Relaxed point defects in Sr2HfGeO6 (I4/m)

Each is one defect in a periodic cell, named by the atoms that it adds and removes. Nearby atoms may have rearranged, and its site needn't be the most stable one. Unless it was free, the lattice is the bulk crystal's, which may come from another functional.

One interstitial Ru atom (Ge6Hf6O36RuSr12, charge +2, atomic moments summing to 1.9 μB), loosely relaxed in r2SCAN:
61
Lattice="-2.7861 -8.3584 3.9596 -8.3584 2.7861 3.9596 -8.3584 -2.7861 -3.9596" pbc="T T T"
Hf -8.357 -2.831 -3.915
Sr -11.175 -2.794 -1.988
O -8.359 -2.838 -1.908
O -9.8 -7.13 -0.066
O -12.52 -4.048 -0.051
O -9.829 -1.564 -0.066
O -4.241 -1.534 -0.059
O -7.157 -1.313 -0.054
O -12.726 -6.961 -0.014
O -7.108 -6.911 -0.029
Hf -11.123 -5.557 0.017
O -9.616 -4.242 -0.006
O -6.923 -4.022 0.03
Ge -13.929 -2.764 0.002
Ge -8.4 -2.787 -0.039
O -15.371 -1.554 0.036
O -12.691 -1.346 -0.026
O -1.55 -1.332 -0.045
O -2.806 -2.748 1.837
O -13.958 -8.333 1.906
O -8.364 -8.315 1.872
O -13.888 -2.766 1.908
O -8.437 -2.733 1.883
Sr -6.033 -2.314 1.898
Sr -13.935 0.005 1.949
Sr -11.147 -8.37 1.974
O -16.645 -5.632 2.041
Sr -13.947 -5.574 1.971
O -11.195 -5.601 2.015
Sr -8.371 -5.538 1.965
Ru -4.184 -4.183 1.96
Sr -16.71 -2.828 1.958
Sr -11.137 -2.792 1.952
O -11.126 -0.032 2.017
Sr -8.406 0.074 1.954
O -5.625 0.076 2.02
O -5.56 -5.62 2.086
Hf -13.934 -8.362 3.942
Hf -8.367 -8.32 3.878
O -12.391 -7.019 3.95
O -9.712 -6.811 3.886
Ge -11.153 -5.602 3.921
O -7.018 -4.34 3.914
O -9.869 -4.18 3.874
Hf -13.96 -2.809 3.905
Hf -8.362 -2.79 3.942
O -12.356 -1.406 3.935
Ge -11.103 0.056 3.86
O -17.926 -7.052 3.978
O -6.817 -7.033 3.969
O -15.254 -6.803 3.99
O -4.125 -6.832 3.984
Ge -16.682 -5.579 3.963
Ge -5.622 -5.635 4.023
O -12.562 -4.318 3.972
O -6.855 -1.399 4.008
O -9.705 -1.239 3.968
O -11.099 -5.654 5.862
Sr -8.318 -5.653 5.929
Sr -13.907 -5.572 5.91
Sr -10.689 -3.265 5.984

One interstitial Ru atom (Ge6Hf6O36RuSr12, charge +4), loosely relaxed in r2SCAN:
61
Lattice="-2.7861 -8.3584 3.9596 -8.3584 2.7861 3.9596 -8.3584 -2.7861 -3.9596" pbc="T T T"
Sr -8.328 -5.354 -2.059
O -8.379 -2.666 -1.995
Sr -11.169 -2.788 -1.9
O -15.397 -1.48 -0.164
O -9.58 -4.197 -0.081
Ge -13.928 -2.762 -0.056
O -12.703 -1.334 -0.065
O -12.696 -6.892 -0.029
O -7.132 -6.931 0.017
O -6.921 -3.952 -0.044
Ge -8.392 -2.746 0.005
Ge -2.698 -2.665 0.018
O -4.298 -1.714 -0.032
O -9.828 -1.572 0.038
O -7.163 -1.316 0.036
O -1.576 -1.213 0.002
Hf -11.128 -0.051 -0.028
Hf -5.573 -0.026 0.035
Hf -11.159 -5.47 0.071
O -12.516 -4.005 0.099
O -9.701 -6.999 0.212
O -13.831 -8.445 1.849
O -14.021 -2.643 1.836
O -8.355 -8.441 1.935
Sr -13.974 -5.639 1.917
Sr -8.377 -5.616 1.922
O -8.446 -2.852 1.936
O -2.78 -2.647 1.916
Sr -8.36 -0.056 1.94
Sr -13.958 0.063 1.883
Sr -5.804 -8.589 2.012
Sr -11.105 -8.354 1.961
O -5.688 -5.694 2.013
O -16.547 -5.531 2.049
Sr -11.157 -2.754 2.026
Sr -5.539 -2.79 1.975
O -5.523 -0.07 2.043
O -11.031 -5.473 2.079
O -11.192 -0.101 2.103
Sr -2.088 -4.928 2.151
O -4.041 -6.656 3.464
O -12.766 -4.505 3.782
Hf -14.133 -2.762 3.796
O -12.326 -7.123 3.856
O -17.977 -6.938 3.851
Ge -11.146 -5.691 3.889
O -7.069 -4.366 3.936
Hf -8.304 -2.743 3.934
O -6.829 -1.424 3.908
O -6.742 -7.092 3.978
O -15.271 -6.865 3.954
O -9.639 -6.746 4.043
Ge -16.659 -5.58 4.002
Ge -5.619 -5.553 3.954
O -9.644 -1.135 3.999
O -10.295 -3.986 4.314
O -12.296 -1.966 4.344
Ru -12.264 -3.682 5.472
O -11.545 -5.562 5.774
Sr -8.303 -5.564 5.95
Hf -11.11 -5.531 7.872

One interstitial Ru atom (Ge6Hf6O36RuSr12), loosely relaxed in r2SCAN:
61
Lattice="-2.7861 -8.3584 3.9596 -8.3584 2.7861 3.9596 -8.3584 -2.7861 -3.9596" pbc="T T T"
Sr -11.137 -2.753 -2.037
O -8.261 -2.658 -1.903
O -9.699 -4.113 -0.184
O -7.016 -4.186 -0.072
O -12.623 -4.148 -0.136
O -4.171 -3.965 -0.132
Ge -8.316 -8.347 0.021
Hf -11.141 -5.57 -0.001
Ge -13.967 -2.794 -0.019
Ge -8.304 -2.803 -0.021
Ge -2.775 -2.687 0.015
O -9.637 -1.392 0.001
Hf -16.702 -0.035 0.013
O -9.657 -6.991 0.13
O -6.968 -7.024 0.134
O -15.272 -1.453 0.108
O -6.942 -1.505 0.125
O -12.619 -1.415 0.056
O -4.058 -1.34 0.117
O -12.582 -7.027 0.185
O -1.423 -1.418 0.188
Sr -11.125 -2.812 1.439
O -14.024 -8.48 1.905
O -8.348 -8.512 1.916
O -13.937 -2.939 1.891
O -8.401 -2.919 1.883
O -2.818 -2.922 1.926
Sr -11.15 -8.387 2.036
Sr -5.573 -8.317 1.996
Sr -13.958 -5.558 1.962
Sr -8.336 -5.565 1.957
O -11.106 -5.436 2.034
Sr -16.686 -2.798 1.998
Sr -5.588 -2.791 1.998
Sr -13.924 -0.01 1.967
Sr -8.35 -0.039 1.968
O -11.096 0.211 2.039
O -5.581 0.163 2.046
O -16.7 -5.422 2.069
O -5.522 -5.436 2.076
Sr -2.801 -5.544 2.521
O -9.873 -7.02 3.845
O -12.507 -6.933 3.774
O -6.984 -6.848 3.835
O -6.952 -1.334 3.825
Hf -13.941 -8.321 3.95
O -18.025 -6.939 3.907
O -15.373 -6.904 3.86
Ge -11.15 -5.668 3.945
O -9.752 -1.184 3.861
Hf -8.355 -8.356 3.96
O -4.289 -6.961 3.96
Ge -5.621 -5.552 3.98
O -6.906 -4.169 4.029
Hf -13.848 -2.792 3.957
Ru -11.137 -2.785 3.96
Hf -8.434 -2.777 3.962
O -12.526 -4.382 4.062
O -9.749 -4.395 4.091
O -11.185 -5.78 5.882
Sr -8.357 -5.555 5.956

One interstitial Ru atom (Ge6Hf6O36RuSr12, charge +1, atomic moments summing to 1 μB), loosely relaxed in r2SCAN:
61
Lattice="-2.7861 -8.3584 3.9596 -8.3584 2.7861 3.9596 -8.3584 -2.7861 -3.9596" pbc="T T T"
Hf -8.355 -2.825 -3.925
Sr -11.171 -2.809 -1.994
O -8.364 -2.834 -1.914
O -9.79 -7.129 -0.05
O -9.832 -1.567 -0.062
O -4.235 -1.523 -0.064
O -7.159 -1.318 -0.054
O -1.539 -1.322 -0.079
O -12.742 -6.98 0.021
O -7.098 -6.908 -0.028
Hf -11.156 -5.583 -0.046
Hf -5.569 -5.569 0.009
O -9.626 -4.245 -0.007
O -12.521 -4.038 -0.045
O -6.934 -4.023 0.014
Ge -13.932 -2.766 0.018
Ge -8.406 -2.796 -0.04
O -15.373 -1.556 0.042
O -12.7 -1.339 -0.009
O -2.73 -2.692 1.817
O -13.973 -8.352 1.91
O -8.36 -8.319 1.878
Sr -8.378 -5.541 1.944
O -13.888 -2.77 1.926
Sr -11.143 -2.811 1.946
O -8.433 -2.743 1.882
Sr -6.003 -2.349 1.904
Sr -11.153 -8.362 1.959
O -16.65 -5.622 2.042
Sr -13.94 -5.555 1.978
O -11.194 -5.596 1.996
Ru -4.184 -4.183 1.961
Sr -16.703 -2.825 1.979
Sr -13.93 -0.004 1.965
O -11.109 -0.013 2.014
Sr -8.404 0.067 1.957
O -5.632 0.074 2.03
O -5.636 -5.674 2.106
Hf -13.934 -8.362 3.942
Hf -8.369 -8.327 3.889
O -12.382 -7.027 3.933
O -9.709 -6.81 3.881
Ge -11.151 -5.6 3.905
O -7.038 -4.346 3.935
O -9.875 -4.173 3.871
Hf -8.362 -2.79 3.942
O -12.34 -1.386 3.901
O -9.686 -1.234 3.948
Ge -11.094 0.056 3.87
O -17.923 -7.048 3.977
O -6.827 -7.044 4.002
O -15.251 -6.799 3.986
O -4.13 -6.843 3.988
Ge -16.676 -5.57 3.964
Ge -5.63 -5.636 4.012
O -12.561 -4.328 3.967
O -6.849 -1.406 4.011
O -11.092 -5.653 5.852
Sr -13.911 -5.557 5.917
Sr -8.321 -5.646 5.926
Sr -10.721 -3.23 5.979

One interstitial Ru atom (Ge6Hf6O36RuSr12, charge +3, atomic moments summing to 2.8 μB), loosely relaxed in r2SCAN:
61
Lattice="-2.7861 -8.3584 3.9596 -8.3584 2.7861 3.9596 -8.3584 -2.7861 -3.9596" pbc="T T T"
Hf -8.358 -2.83 -3.914
Sr -11.178 -2.785 -1.971
O -8.362 -2.816 -1.91
O -9.806 -7.125 -0.054
O -12.691 -6.921 -0.073
O -9.821 -1.555 -0.056
O -7.129 -6.926 -0.026
O -9.595 -4.226 -0.01
O -12.512 -4.048 -0.037
O -6.918 -4.027 0.018
Ge -13.926 -2.759 -0.017
Ge -8.385 -2.774 -0.041
O -4.233 -1.561 -0.03
O -15.367 -1.54 0.025
O -12.683 -1.349 -0.04
O -7.145 -1.314 -0.047
O -1.553 -1.344 0
Hf -11.072 -5.509 0.09
O -13.93 -8.316 1.894
O -8.362 -8.336 1.874
Sr -16.728 -2.825 1.933
O -13.892 -2.76 1.881
O -2.843 -2.789 1.89
O -8.438 -2.735 1.886
Sr -6.042 -2.305 1.905
Sr -13.946 0.016 1.935
Sr -8.399 0.073 1.946
Sr -11.136 -8.381 1.989
O -16.645 -5.63 2.037
Sr -13.955 -5.596 1.957
O -11.19 -5.606 2.042
O -5.523 -5.577 2.033
Sr -8.353 -5.541 1.989
Ru -4.182 -4.184 1.961
Sr -11.128 -2.77 1.966
O -11.152 -0.05 2.029
O -5.605 0.077 2.015
Hf -14.011 -2.857 3.832
Hf -13.934 -8.362 3.941
Hf -8.366 -8.322 3.878
O -6.813 -7.022 3.923
O -9.716 -6.826 3.899
Ge -11.157 -5.606 3.94
O -6.973 -4.325 3.898
O -9.853 -4.197 3.885
Hf -8.362 -2.79 3.942
Ge -11.104 0.064 3.856
O -17.938 -7.051 3.97
O -12.4 -7.016 3.964
O -15.262 -6.811 3.979
O -4.132 -6.805 3.954
Ge -16.697 -5.592 3.964
Ge -5.62 -5.644 4.026
O -12.57 -4.317 3.96
O -12.391 -1.446 3.995
O -6.871 -1.382 3.999
O -9.751 -1.254 3.985
O -11.119 -5.655 5.869
Sr -8.325 -5.652 5.937
Sr -13.905 -5.582 5.894
Sr -10.684 -3.273 5.978
